Relaxed structures: P63/mmc Cd(10-10) on R-3m B13C2(01-15)

6 cells of Cd(10-10) on 2 of B13C2(01-15), with [0001] along [2-1-10]; the film is strained by +1.7% and +1.6% in the plane and −1.7% along its normal. The learned potential PET-MAD placed the film on the substrate, for up to three pairs of terminations. DFT then relaxed up to 6 Å on each side of the interface, with the rest of the substrate held and the rest of the film rigid, and the same atoms of each slab alone.

The interface (130 B, 20 C and 60 Cd atoms), relaxed in r2SCAN+rVV10:
210
Lattice="5.6441 0 0 0 18.1741 0 0 0 35.84" pbc="T T F"
B 0.744 5.89 6.78
B 4.76 5.888 6.757
B 1.938 14.975 6.757
B 3.566 14.977 6.78
B 0.099 2.868 7.115
B 2.921 11.955 7.115
B 5.572 7.234 7.165
B 2.751 16.321 7.165
B 5.576 4.476 7.272
B 2.754 13.563 7.272
B 4.873 1.54 7.459
B 2.051 10.627 7.459
B 5.497 0.098 7.556
B 0.948 1.572 7.572
B 1.945 2.918 7.642
B 2.675 9.185 7.556
B 3.77 10.659 7.572
B 4.767 12.006 7.642
B 1.404 6.93 7.994
B 4.098 6.911 7.991
C 2.758 7.77 8.042
B 1.276 15.998 7.991
B 4.226 16.017 7.994
C 5.58 16.858 8.042
B 4.048 5.039 8.101
B 1.226 14.127 8.101
C 2.693 4.167 8.156
B 1.422 5.129 8.176
C 5.515 13.254 8.156
B 4.244 14.216 8.176
B 2.031 1.5 8.897
B 3.79 1.495 8.857
B 5.584 7.606 8.86
B 0.968 10.582 8.857
B 4.853 10.588 8.897
B 2.762 16.693 8.86
B 5.566 4.657 9.074
B 2.744 13.744 9.074
B 2.839 3.034 9.312
B 0.017 12.121 9.312
B 2.852 0.094 9.546
B 4.654 6.134 9.505
B 0.843 6.16 9.528
B 2.807 8.224 9.452
B 0.03 9.181 9.546
B 1.833 15.221 9.505
B 3.665 15.247 9.528
B 5.629 17.311 9.452
C 0.006 3.405 10.087
C 2.828 12.492 10.087
B 1.381 2.575 10.24
B 4.292 2.557 10.194
B 1.469 11.644 10.194
B 4.203 11.662 10.24
B 1.387 0.816 10.425
B 4.285 0.804 10.422
B 1.463 9.891 10.422
B 4.209 9.903 10.425
C 0.021 0.036 10.565
C 2.843 9.123 10.565
B 1.876 6.264 10.964
B 3.713 6.259 10.967
B 0.891 15.346 10.967
B 4.698 15.351 10.964
B 2.827 3.265 11.067
B 0.005 12.352 11.067
B 2.822 0.334 11.306
B 0 9.421 11.306
B 0 4.059 11.376
B 2.822 7.784 11.446
B 2.822 13.146 11.376
B 0 16.871 11.446
B 1.929 1.851 11.749
B 3.715 1.851 11.749
B 2.822 4.881 11.689
B 0.893 10.938 11.749
B 4.751 10.938 11.749
B 0 13.968 11.689
B 1.372 7.298 12.341
B 4.263 7.295 12.332
C 0 8.128 12.254
B 1.444 16.381 12.333
B 4.197 16.387 12.339
C 2.822 17.215 12.254
B 1.369 5.541 12.544
B 4.259 5.539 12.539
B 1.44 14.627 12.54
B 4.194 14.627 12.542
C 5.637 4.708 12.649
C 2.817 13.795 12.649
B 0.91 1.921 13.175
B 4.739 1.926 13.174
B 2.814 7.979 13.219
B 1.908 11.014 13.177
B 3.724 11.007 13.173
B 0 17.066 13.219
B 2.813 5.075 13.463
B 5.638 8.778 13.53
B 5.641 14.162 13.463
B 2.816 17.864 13.53
B 5.643 3.43 13.617
B 2.816 12.517 13.617
B 0 0.501 13.866
B 1.92 6.572 13.889
B 3.705 6.569 13.876
B 2.814 9.588 13.867
B 0.894 15.658 13.887
B 4.754 15.657 13.877
B 1.456 2.966 14.527
B 4.187 2.963 14.52
C 2.823 3.814 14.473
B 4.272 12.049 14.518
B 1.358 12.054 14.528
C 5.635 12.902 14.472
B 1.453 1.181 14.722
B 4.193 1.181 14.714
B 1.36 10.269 14.721
B 4.265 10.268 14.717
C 2.823 0.353 14.813
C 5.634 9.44 14.813
B 4.769 6.626 15.24
B 3.689 15.713 15.241
B 0.85 6.631 15.268
B 1.964 15.717 15.267
B 5.64 3.631 15.394
B 2.819 12.717 15.394
B 0.001 0.725 15.67
B 2.811 9.813 15.671
B 2.821 4.383 15.805
B 5.611 8.15 15.766
B 5.637 13.472 15.804
B 2.846 17.236 15.766
B 0.85 2.212 16.027
B 4.775 2.209 16.032
B 5.622 5.216 16.043
B 1.963 11.3 16.027
B 3.682 11.297 16.031
B 2.837 14.302 16.041
B 4.064 7.633 16.42
B 4.395 16.72 16.42
B 1.493 7.65 16.506
C 2.785 8.451 16.458
B 1.321 16.736 16.506
C 0.029 17.538 16.46
B 1.461 5.911 16.721
B 4.116 5.904 16.661
B 1.355 14.997 16.722
B 4.343 14.991 16.66
C 2.798 5.17 17.01
C 0.016 14.258 17.009
Cd 2.863 2.181 17.414
Cd 5.593 11.292 17.418
Cd 5.368 8.524 18.267
Cd 3.073 17.58 18.273
Cd 0.105 2.299 18.367
Cd 2.702 11.357 18.367
Cd 5.557 5.505 18.571
Cd 2.902 14.575 18.571
Cd 2.483 8.223 18.791
Cd 0.31 17.365 18.79
Cd 2.625 4.563 19.181
Cd 0.18 13.68 19.19
Cd 4.287 0.878 20.544
Cd 4.12 9.947 20.554
Cd 4.828 3.746 20.722
Cd 4.128 6.87 20.697
Cd 3.63 12.818 20.716
Cd 4.342 15.965 20.695
Cd 1.758 2.442 21.248
Cd 1.032 11.533 21.236
Cd 1.162 8.583 21.325
Cd 1.624 17.662 21.328
Cd 1.372 5.635 21.447
Cd 1.457 14.716 21.452
Cd 4.222 2.39 23.13
Cd 4.222 5.419 23.13
Cd 4.222 8.448 23.13
Cd 4.222 11.477 23.13
Cd 4.222 14.506 23.13
Cd 4.222 17.535 23.13
Cd 1.4 0.875 23.976
Cd 1.4 3.904 23.976
Cd 1.4 6.933 23.976
Cd 1.4 9.962 23.976
Cd 1.4 12.991 23.976
Cd 1.4 16.02 23.976
Cd 4.223 0.874 25.805
Cd 4.223 3.903 25.805
Cd 4.223 6.932 25.805
Cd 4.223 9.961 25.805
Cd 4.223 12.99 25.805
Cd 4.223 16.019 25.805
Cd 1.399 2.384 26.467
Cd 1.399 5.413 26.467
Cd 1.399 8.442 26.467
Cd 1.399 11.471 26.467
Cd 1.399 14.5 26.467
Cd 1.399 17.529 26.467
Cd 4.213 2.384 28.558
Cd 4.213 5.413 28.558
Cd 4.213 8.442 28.558
Cd 4.213 11.471 28.558
Cd 4.213 14.5 28.558
Cd 4.213 17.529 28.558
Cd 1.385 0.867 29.057
Cd 1.385 3.896 29.057
Cd 1.385 6.925 29.057
Cd 1.385 9.954 29.057
Cd 1.385 12.983 29.057
Cd 1.385 16.012 29.057

The strained slab of P63/mmc Cd(10-10) alone (60 Cd atoms), relaxed in r2SCAN+rVV10:
60
Lattice="5.6441 0 0 0 18.1741 0 0 0 24" pbc="T T F"
Cd 5.157 2.453 6.611
Cd 5.167 5.488 6.616
Cd 5.191 8.52 6.611
Cd 5.223 11.548 6.597
Cd 5.239 14.57 6.598
Cd 5.198 17.598 6.605
Cd 2.185 0.951 6.896
Cd 2.163 3.968 6.903
Cd 2.178 6.991 6.901
Cd 2.217 10.019 6.92
Cd 2.25 13.056 6.93
Cd 2.227 16.098 6.927
Cd 4.353 0.942 9.064
Cd 4.327 3.976 9.063
Cd 4.335 7.011 9.062
Cd 4.414 10.042 9.068
Cd 4.468 13.066 9.072
Cd 4.434 16.087 9.067
Cd 1.475 2.465 9.659
Cd 1.465 5.488 9.66
Cd 1.497 8.512 9.662
Cd 1.552 11.544 9.662
Cd 1.558 14.582 9.663
Cd 1.514 17.617 9.662
Cd 4.237 2.466 11.524
Cd 4.237 5.495 11.524
Cd 4.237 8.524 11.524
Cd 4.237 11.553 11.524
Cd 4.237 14.582 11.524
Cd 4.237 17.611 11.524
Cd 1.415 0.951 12.369
Cd 1.415 3.98 12.369
Cd 1.415 7.009 12.369
Cd 1.415 10.038 12.369
Cd 1.415 13.067 12.369
Cd 1.415 16.096 12.369
Cd 4.239 0.95 14.199
Cd 4.239 3.979 14.199
Cd 4.239 7.008 14.199
Cd 4.239 10.037 14.199
Cd 4.239 13.066 14.199
Cd 4.239 16.095 14.199
Cd 1.414 2.46 14.861
Cd 1.414 5.489 14.861
Cd 1.414 8.518 14.861
Cd 1.414 11.547 14.861
Cd 1.414 14.576 14.861
Cd 1.414 17.606 14.861
Cd 4.228 2.46 16.952
Cd 4.228 5.489 16.952
Cd 4.228 8.518 16.952
Cd 4.228 11.547 16.952
Cd 4.228 14.576 16.952
Cd 4.228 17.605 16.952
Cd 1.4 0.943 17.451
Cd 1.4 3.972 17.451
Cd 1.4 7.001 17.451
Cd 1.4 10.03 17.451
Cd 1.4 13.059 17.451
Cd 1.4 16.088 17.451

The interface (130 B, 20 C and 60 Cd atoms), relaxed in r2SCAN+rVV10:
210
Lattice="5.6441 0 0 0 18.1741 0 0 0 35.84" pbc="T T F"
C 2.824 7.525 6.682
C 0.002 16.612 6.682
B 1.47 7.008 7
B 4.179 7.016 6.999
B 1.357 16.104 6.999
B 4.292 16.095 7
C 2.821 4.417 7.202
C 5.643 13.504 7.202
B 4.095 5.149 7.275
B 1.546 5.152 7.268
B 1.273 14.236 7.275
B 4.368 14.239 7.268
B 0.003 7.592 7.629
B 2.825 16.679 7.629
B 2.015 1.51 7.732
B 3.628 1.509 7.727
B 0.806 10.596 7.727
B 4.837 10.597 7.732
B 2.82 8.49 7.761
B 5.642 17.577 7.761
B 2.821 3.012 7.935
B 5.643 12.099 7.935
B 5.643 4.71 7.957
B 2.821 13.797 7.957
B 2.82 0.097 8.249
B 5.642 9.184 8.249
B 0.846 6.197 8.397
B 4.8 6.199 8.396
B 1.978 15.286 8.396
B 3.668 15.284 8.397
C 5.643 3.348 8.825
C 2.821 12.435 8.825
B 1.35 2.541 8.922
B 4.291 2.539 8.916
B 1.469 11.626 8.916
B 4.172 11.628 8.922
B 1.346 0.764 9.143
B 4.295 0.763 9.14
C 2.821 9.013 9.136
B 1.473 9.85 9.14
B 4.168 9.852 9.143
C 5.643 18.1 9.136
B 1.944 6.253 9.733
B 3.702 6.253 9.734
B 0.88 15.34 9.734
B 4.766 15.34 9.733
B 2.822 3.22 9.759
B 0 12.306 9.759
B 2.822 0.292 10.04
B 5.644 9.379 10.04
B 5.638 4.107 10.059
B 2.822 7.746 10.128
B 2.816 13.194 10.059
B 0 16.833 10.128
B 2.823 4.832 10.407
B 0.001 13.919 10.407
B 1.932 1.809 10.457
B 3.713 1.81 10.457
B 0.891 10.897 10.457
B 4.754 10.896 10.457
C 5.643 8.099 10.977
C 2.821 17.186 10.977
B 1.378 7.285 11.067
B 4.265 7.285 11.065
B 1.443 16.372 11.065
B 4.2 16.372 11.067
B 1.368 5.526 11.268
B 4.276 5.526 11.268
B 1.454 14.613 11.268
B 4.19 14.613 11.268
C 0 4.696 11.371
C 2.822 13.783 11.371
B 0.893 1.885 11.876
B 4.751 1.885 11.876
B 2.822 7.942 11.935
B 1.929 10.972 11.876
B 3.715 10.972 11.876
B 0 17.029 11.935
B 2.822 5.039 12.178
B 0 8.764 12.248
B 0 14.126 12.178
B 2.822 17.851 12.248
B 0 3.402 12.318
B 2.822 12.489 12.318
B 0.007 0.467 12.563
B 1.903 6.54 12.634
B 3.697 6.545 12.632
B 2.816 9.553 12.563
B 0.919 15.628 12.634
B 4.769 15.632 12.632
B 1.429 2.933 13.243
B 4.183 2.923 13.218
C 2.808 3.753 13.158
B 1.393 12.02 13.243
B 4.283 12.009 13.218
C 0.014 12.839 13.158
B 1.443 1.165 13.407
B 4.184 1.157 13.415
B 4.282 10.244 13.415
B 1.379 10.253 13.407
C 2.813 0.327 13.531
C 0.009 9.415 13.532
B 5.581 3.611 14.107
B 0.86 6.612 14.061
B 4.655 6.653 14.071
B 2.885 12.699 14.107
B 1.96 15.7 14.061
B 3.809 15.741 14.069
B 5.636 0.697 14.322
B 2.829 9.784 14.322
B 2.796 4.425 14.416
B 0.026 13.513 14.417
B 5.589 8.118 14.479
B 2.875 17.206 14.479
B 0.805 2.205 14.794
B 4.671 2.186 14.767
B 5.568 5.207 14.771
B 2.017 11.293 14.794
B 3.795 11.273 14.767
B 2.897 14.295 14.771
B 1.406 7.652 15.417
B 1.415 16.739 15.417
B 4.084 7.759 15.453
C 2.701 8.624 15.459
B 4.381 16.846 15.452
C 0.119 17.711 15.459
B 1.371 5.873 15.636
B 4.101 5.929 15.627
B 1.45 14.961 15.636
B 4.363 15.017 15.627
C 2.742 5.044 15.733
C 0.079 14.132 15.736
B 0.934 0.76 15.987
B 1.887 9.847 15.988
B 3.611 2.201 16.136
B 4.855 11.288 16.137
B 1.841 2.215 16.245
B 5.611 8.327 16.233
B 0.98 11.303 16.245
B 2.854 17.413 16.233
B 2.751 3.652 16.484
B 5.554 5.504 16.538
B 0.069 12.74 16.486
B 2.911 14.591 16.538
B 2.668 0.839 16.7
B 0.154 9.926 16.701
B 0.802 6.944 16.926
B 4.701 6.975 16.921
B 2.019 16.03 16.926
B 3.765 16.062 16.921
Cd 4.834 3.675 17.757
Cd 3.625 12.763 17.756
Cd 4.713 0.755 17.966
Cd 3.751 9.842 17.965
Cd 2.8 7.051 18.351
Cd 0.023 16.14 18.351
Cd 1.871 3.518 18.754
Cd 0.944 12.608 18.758
Cd 1.844 0.294 19.005
Cd 0.974 9.371 19.003
Cd 0.077 6.217 19.14
Cd 2.746 15.32 19.143
Cd 4.207 2.771 20.533
Cd 4.231 11.856 20.528
Cd 3.947 8.876 20.686
Cd 4.497 17.957 20.684
Cd 4.955 14.857 20.849
Cd 3.51 5.78 20.853
Cd 0.929 4.533 21.438
Cd 1.892 13.624 21.437
Cd 1.404 1.604 21.504
Cd 1.175 7.628 21.5
Cd 1.379 10.696 21.501
Cd 1.63 16.717 21.5
Cd 4.229 1.437 23.217
Cd 4.229 4.466 23.217
Cd 4.229 7.495 23.217
Cd 4.229 10.524 23.217
Cd 4.229 13.553 23.217
Cd 4.229 16.582 23.217
Cd 1.407 2.951 24.063
Cd 1.407 5.98 24.063
Cd 1.407 9.009 24.063
Cd 1.407 12.038 24.063
Cd 1.407 15.067 24.063
Cd 1.407 18.096 24.063
Cd 4.231 2.95 25.892
Cd 4.231 5.979 25.892
Cd 4.231 9.008 25.892
Cd 4.231 12.037 25.892
Cd 4.231 15.066 25.892
Cd 4.231 18.095 25.892
Cd 1.407 1.431 26.554
Cd 1.407 4.46 26.554
Cd 1.407 7.489 26.554
Cd 1.407 10.518 26.554
Cd 1.407 13.547 26.554
Cd 1.407 16.576 26.554
Cd 4.22 1.431 28.646
Cd 4.22 4.46 28.646
Cd 4.22 7.489 28.646
Cd 4.22 10.518 28.646
Cd 4.22 13.547 28.646
Cd 4.22 16.576 28.646
Cd 1.392 2.943 29.144
Cd 1.392 5.972 29.144
Cd 1.392 9.001 29.144
Cd 1.392 12.03 29.144
Cd 1.392 15.059 29.144
Cd 1.392 18.088 29.144

The interface (130 B, 20 C and 60 Cd atoms), relaxed in r2SCAN+rVV10:
210
Lattice="5.6441 0 0 0 18.1741 0 0 0 36" pbc="T T F"
C 2.826 7.516 6.534
C 0.003 16.603 6.534
B 1.524 7.056 6.97
B 4.133 7.069 6.955
B 4.346 16.143 6.97
B 1.311 16.157 6.955
B 2.013 1.48 7.501
B 3.627 1.479 7.497
B 0.003 7.474 7.501
B 0.805 10.566 7.497
B 4.835 10.567 7.501
B 2.825 16.561 7.501
B 2.821 8.439 7.65
B 5.643 17.526 7.65
B 2.821 2.837 7.878
B 5.643 11.924 7.878
B 2.82 0.03 8.01
B 5.642 9.117 8.01
B 0.837 6.166 8.204
B 4.808 6.171 8.205
B 1.986 15.258 8.205
B 3.659 15.253 8.204
B 5.639 4.742 8.275
B 2.817 13.829 8.275
B 1.355 2.526 8.713
B 4.288 2.525 8.705
B 1.466 11.612 8.705
B 4.177 11.613 8.713
C 5.643 3.338 8.763
C 2.821 12.425 8.763
B 1.345 0.741 8.928
B 4.294 0.741 8.922
B 1.472 9.828 8.922
B 4.167 9.828 8.928
C 2.82 9.004 8.986
C 5.642 18.091 8.986
B 1.932 6.204 9.529
B 3.716 6.204 9.529
B 0.894 15.291 9.529
B 4.755 15.291 9.529
B 2.82 3.244 9.566
B 5.642 12.331 9.566
B 2.82 0.277 9.806
B 5.642 9.364 9.806
B 2.822 7.719 9.957
B 0 16.806 9.957
B 0.001 3.828 10.16
B 2.824 4.823 10.233
B 2.823 12.915 10.16
B 0.002 13.91 10.233
B 1.926 1.798 10.257
B 3.716 1.797 10.257
B 0.894 10.884 10.257
B 4.748 10.885 10.257
C 5.643 8.1 10.778
C 2.821 17.187 10.778
B 1.378 7.27 10.871
B 4.265 7.27 10.871
B 1.443 16.357 10.871
B 4.2 16.357 10.871
B 1.378 5.518 11.104
B 4.266 5.517 11.103
B 1.444 14.604 11.103
B 4.2 14.605 11.104
C 0 4.748 11.256
C 2.822 13.835 11.256
B 0.893 1.885 11.684
B 4.751 1.885 11.684
B 2.822 7.942 11.744
B 1.929 10.972 11.684
B 3.715 10.972 11.684
B 0 17.029 11.744
B 2.822 5.039 11.986
B 0 14.126 11.986
B 0 3.402 12.126
B 0 8.764 12.056
B 2.822 12.489 12.126
B 2.822 17.851 12.056
B 0 0.499 12.369
B 1.929 6.556 12.429
B 3.715 6.556 12.429
B 2.822 9.586 12.369
B 0.893 15.643 12.429
B 4.751 15.643 12.429
B 1.44 2.918 13.045
B 4.202 2.923 13.045
C 2.822 3.749 12.96
B 1.382 12.005 13.044
B 4.264 12.009 13.043
C 5.643 12.834 12.957
B 1.444 1.159 13.236
B 4.195 1.164 13.248
B 1.379 10.247 13.236
B 4.272 10.251 13.248
C 2.822 0.328 13.335
C 0.002 9.415 13.335
B 0.001 3.597 13.918
B 0.91 6.618 13.86
B 4.734 6.617 13.853
B 2.822 12.683 13.917
B 1.911 15.704 13.859
B 3.73 15.702 13.851
B 0.001 0.689 14.141
B 2.822 9.777 14.141
B 2.805 4.449 14.201
B 0.014 13.537 14.196
B 5.641 8.127 14.292
B 2.823 17.213 14.292
B 0.895 2.179 14.586
B 4.756 2.199 14.595
B 5.638 5.202 14.574
B 1.929 11.267 14.585
B 3.711 11.287 14.593
B 2.825 14.287 14.571
C 2.814 8.51 15.135
C 0.005 17.595 15.132
B 1.454 7.669 15.22
B 4.178 7.665 15.196
B 1.366 16.755 15.217
B 4.285 16.75 15.195
B 1.436 5.909 15.436
B 4.191 5.899 15.421
B 1.383 14.995 15.433
B 4.271 14.983 15.42
C 2.809 5.057 15.537
C 0.01 14.145 15.531
B 1.923 2.166 15.972
B 3.648 2.196 15.975
B 0.9 11.257 15.967
B 4.821 11.285 15.968
B 5.629 8.337 16.068
B 2.835 17.421 16.067
B 2.806 3.675 16.216
B 0.014 12.764 16.213
B 0.006 0.054 16.423
B 5.621 5.51 16.356
B 2.817 9.155 16.419
B 2.84 14.592 16.352
B 2.778 0.865 16.689
B 0.832 6.953 16.745
B 4.747 6.961 16.734
B 0.045 9.958 16.686
B 1.984 16.038 16.742
B 3.714 16.044 16.733
B 4.332 1.36 17.294
Cd 0.542 3.591 17.33
B 4.136 10.461 17.292
Cd 2.23 12.704 17.369
B 1.417 1.432 17.644
B 1.402 10.523 17.64
C 5.629 0.794 17.672
C 2.839 9.896 17.668
Cd 3.195 7.41 18.444
Cd 5.314 16.455 18.416
Cd 3.793 4.45 18.484
Cd 4.668 13.499 18.477
Cd 2.059 15.096 19.146
Cd 0.874 5.921 19.152
Cd 0.287 8.905 19.218
Cd 2.621 18.096 19.238
Cd 1.834 2.747 19.68
Cd 0.95 11.785 19.694
Cd 4.54 2.699 20.96
Cd 3.907 11.792 20.965
Cd 4.138 5.787 21.062
Cd 3.788 8.814 21.08
Cd 4.403 14.867 21.058
Cd 4.744 17.889 21.088
Cd 1.305 7.297 21.789
Cd 1.579 16.393 21.787
Cd 1.337 4.364 21.935
Cd 1.505 13.455 21.921
Cd 1.565 1.184 21.976
Cd 1.291 10.252 21.982
Cd 4.246 1.228 23.609
Cd 4.246 4.257 23.609
Cd 4.246 7.286 23.609
Cd 4.246 10.315 23.609
Cd 4.246 13.345 23.609
Cd 4.246 16.373 23.609
Cd 1.424 2.743 24.455
Cd 1.424 5.772 24.455
Cd 1.424 8.801 24.455
Cd 1.424 11.83 24.455
Cd 1.424 14.859 24.455
Cd 1.424 17.888 24.455
Cd 4.248 2.742 26.284
Cd 4.248 5.771 26.284
Cd 4.248 8.8 26.284
Cd 4.248 11.829 26.284
Cd 4.248 14.858 26.284
Cd 4.248 17.887 26.284
Cd 1.424 1.223 26.946
Cd 1.424 4.252 26.946
Cd 1.424 7.281 26.946
Cd 1.424 10.31 26.946
Cd 1.424 13.339 26.946
Cd 1.424 16.368 26.946
Cd 4.237 1.222 29.038
Cd 4.237 4.252 29.038
Cd 4.237 7.28 29.038
Cd 4.237 10.31 29.038
Cd 4.237 13.339 29.038
Cd 4.237 16.368 29.038
Cd 1.409 2.735 29.536
Cd 1.409 5.764 29.536
Cd 1.409 8.793 29.536
Cd 1.409 11.822 29.536
Cd 1.409 14.851 29.536
Cd 1.409 17.88 29.536

The slab of R-3m B13C2(01-15) alone (130 B and 20 C atoms), relaxed in r2SCAN+rVV10:
150
Lattice="5.6441 0 0 0 18.1741 0 0 0 25.6" pbc="T T F"
C 2.826 7.516 7.268
C 0.003 16.603 7.268
B 1.524 7.056 7.704
B 4.133 7.069 7.69
B 4.346 16.143 7.704
B 1.311 16.157 7.69
B 2.013 1.48 8.236
B 3.627 1.479 8.231
B 0.003 7.474 8.236
B 0.805 10.566 8.231
B 4.835 10.567 8.236
B 2.825 16.561 8.236
B 2.821 8.439 8.384
B 5.643 17.526 8.384
B 2.821 2.837 8.613
B 5.643 11.924 8.613
B 2.82 0.03 8.745
B 5.642 9.117 8.745
B 0.837 6.166 8.939
B 4.808 6.171 8.939
B 1.986 15.258 8.939
B 3.659 15.253 8.939
B 5.639 4.742 9.009
B 2.817 13.829 9.009
B 1.355 2.526 9.447
B 4.288 2.525 9.44
B 1.466 11.612 9.44
B 4.177 11.613 9.447
C 5.643 3.338 9.497
C 2.821 12.425 9.497
B 1.345 0.741 9.662
B 4.294 0.741 9.657
C 2.82 9.004 9.721
B 1.472 9.828 9.657
B 4.167 9.828 9.662
C 5.642 18.091 9.721
B 2.82 3.244 10.301
B 1.932 6.204 10.263
B 3.716 6.204 10.263
B 5.642 12.331 10.301
B 0.894 15.291 10.263
B 4.755 15.291 10.263
B 2.82 0.277 10.54
B 5.642 9.364 10.54
B 2.822 7.719 10.691
B 0 16.806 10.691
B 0.001 3.828 10.895
B 2.823 12.915 10.895
B 1.926 1.798 10.991
B 3.716 1.797 10.991
B 2.824 4.823 10.968
B 0.894 10.884 10.991
B 4.748 10.885 10.991
B 0.002 13.91 10.968
C 5.643 8.1 11.512
C 2.821 17.187 11.512
B 1.378 7.27 11.606
B 4.265 7.27 11.605
B 1.443 16.357 11.605
B 4.2 16.357 11.606
B 1.378 5.518 11.838
B 4.266 5.517 11.837
B 1.444 14.604 11.837
B 4.2 14.605 11.838
C 0 4.748 11.991
C 2.822 13.835 11.991
B 0.893 1.885 12.418
B 4.751 1.885 12.418
B 1.929 10.972 12.418
B 3.715 10.972 12.418
B 2.822 7.942 12.478
B 0 17.029 12.478
B 2.822 5.039 12.721
B 0 14.126 12.721
B 0 8.764 12.791
B 2.822 17.851 12.791
B 0 3.402 12.86
B 2.822 12.489 12.86
B 0 0.499 13.103
B 2.822 9.586 13.103
B 1.929 6.556 13.163
B 3.715 6.556 13.163
B 0.893 15.643 13.163
B 4.751 15.643 13.163
C 2.822 3.751 13.681
C 0 12.838 13.681
B 1.443 2.92 13.768
B 4.201 2.92 13.768
B 1.379 12.007 13.769
B 4.265 12.007 13.769
B 1.448 1.158 13.978
B 4.196 1.158 13.978
B 1.375 10.245 13.978
B 4.269 10.245 13.978
C 2.822 0.318 14.078
C 0 9.405 14.079
B 0 3.59 14.628
B 0.917 6.623 14.605
B 4.727 6.623 14.605
B 2.822 12.676 14.629
B 1.905 15.711 14.605
B 3.739 15.711 14.605
B 0 0.691 14.891
B 2.822 4.424 14.937
B 2.822 9.778 14.892
B 0 13.512 14.936
B 0 8.126 15.064
B 2.822 17.213 15.065
B 0.886 2.203 15.307
B 4.758 2.203 15.307
B 0 5.177 15.284
B 1.935 11.29 15.308
B 3.709 11.29 15.308
B 2.822 14.264 15.284
B 1.491 7.673 15.984
B 4.153 7.673 15.984
C 2.822 8.561 15.964
B 1.331 16.761 15.984
B 4.313 16.761 15.985
C 0 17.648 15.962
B 1.464 5.865 16.155
B 4.181 5.865 16.155
B 1.359 14.952 16.155
B 4.285 14.952 16.155
C 2.822 5.006 16.29
C 0 14.095 16.29
B 1.953 2.174 16.658
B 3.691 2.174 16.658
B 0.868 11.263 16.657
B 4.776 11.263 16.657
B 2.822 3.615 16.86
B 0 8.312 16.868
B 0 12.704 16.859
B 2.822 17.398 16.869
B 0 5.557 16.987
B 2.822 14.644 16.987
B 0 0.258 17.204
B 2.822 9.346 17.206
B 2.822 0.884 17.402
B 0.799 6.887 17.382
B 4.845 6.887 17.382
B 0 9.972 17.401
B 2.023 15.974 17.383
B 3.621 15.974 17.383
B 1.365 1.403 18.081
B 4.279 1.402 18.081
B 1.456 10.489 18.08
B 4.187 10.491 18.08
C 0 1.095 18.435
C 2.822 10.188 18.434
